Relaxed structures: P63/mmc Tm(0001) on Fm-3m CaSe(100)

5 cells of Tm(0001) on 3 of CaSe(100), with [1-100] along [001]; the film is strained by +0.1% and −3.7% in the plane and +1.6% along its normal. The learned potential PET-MAD placed the film on the substrate, for up to three pairs of terminations. DFT then relaxed up to 6 Å on each side of the interface, with the rest of the substrate held and the rest of the film rigid, and the same atoms of each slab alone.

The interface (Ca21Se21Tm25), relaxed in r2SCAN+rVV10:
67
Lattice="4.1864 4.1864 0 -8.3727 4.1864 0 0 0 46.08" pbc="T T F"
Se -2.093 2.092 6.9
Se -6.279 6.279 6.9
Se -2.093 6.279 6.9
Ca -4.186 4.185 7.012
Ca 0.001 4.185 7.012
Ca -4.186 8.372 7.012
Ca -2.093 2.093 9.865
Ca 2.094 2.093 9.865
Se -4.188 4.186 9.906
Se -0.002 4.186 9.906
Se 4.185 4.186 9.906
Ca -2.093 6.279 9.865
Ca 0 0 12.844
Se -2.093 2.093 12.844
Se 2.093 2.093 12.844
Ca -4.186 4.186 12.844
Ca 0 4.186 12.844
Se -2.093 6.279 12.844
Se 0 0 15.804
Ca -2.093 2.093 15.804
Ca 2.093 2.093 15.804
Se -4.186 4.186 15.804
Se 0 4.186 15.804
Ca -2.093 6.279 15.804
Ca 0 0 18.764
Se -2.093 2.093 18.764
Se 2.093 2.093 18.764
Ca -4.186 4.186 18.764
Ca 0 4.186 18.764
Se -2.093 6.279 18.764
Se 0.001 0.005 21.722
Ca -2.106 2.084 21.748
Ca 2.096 2.097 21.743
Se -4.2 4.185 21.702
Se -0.004 4.17 21.703
Ca -2.101 6.272 21.747
Ca 0.029 0.029 24.59
Ca -0.03 4.147 24.556
Ca -4.216 4.169 24.554
Se -2.152 2.058 24.828
Se -2.12 6.238 24.812
Se -6.227 6.328 24.97
Tm -4.868 2.47 27.544
Tm 1.906 4.356 27.515
Tm -3.974 6.071 27.535
Tm -1.665 3.457 27.569
Tm -7.282 5.244 27.717
Tm -2.947 2 30.294
Tm 0.377 2.893 30.329
Tm -5.432 4.518 30.323
Tm -2.141 5.387 30.295
Tm -4.638 7.882 30.325
Tm -4.869 2.631 33.087
Tm -1.52 3.469 33.087
Tm 1.829 4.306 33.087
Tm -7.38 5.143 33.087
Tm -4.031 5.98 33.087
Tm -2.95 2.031 36.033
Tm 0.399 2.868 36.033
Tm -5.462 4.542 36.033
Tm -2.112 5.38 36.033
Tm -4.624 7.892 36.033
Tm -4.862 2.622 38.86
Tm -1.513 3.459 38.86
Tm 1.836 4.297 38.86
Tm -7.374 5.134 38.86
Tm -4.025 5.971 38.86

The strained slab of P63/mmc Tm(0001) alone (Tm25), relaxed in r2SCAN+rVV10:
25
Lattice="4.1864 4.1864 0 -8.3727 4.1864 0 0 0 25.6" pbc="T T F"
Tm -4.891 2.646 7.293
Tm -1.537 3.48 7.3
Tm 1.806 4.317 7.267
Tm -7.399 5.159 7.32
Tm -4.051 5.989 7.269
Tm -2.98 2.027 10.029
Tm 0.368 2.868 10.04
Tm -5.49 4.541 10.038
Tm -2.145 5.38 10.03
Tm -4.657 7.889 10.024
Tm -4.899 2.62 12.821
Tm -1.55 3.457 12.821
Tm 1.799 4.295 12.821
Tm -7.411 5.132 12.821
Tm -4.061 5.969 12.821
Tm -2.98 2.019 15.767
Tm 0.369 2.857 15.767
Tm -5.492 4.531 15.767
Tm -2.143 5.368 15.767
Tm -4.654 7.88 15.767
Tm -4.892 2.611 18.594
Tm -1.543 3.448 18.594
Tm 1.806 4.285 18.594
Tm -7.404 5.122 18.594
Tm -4.055 5.96 18.594
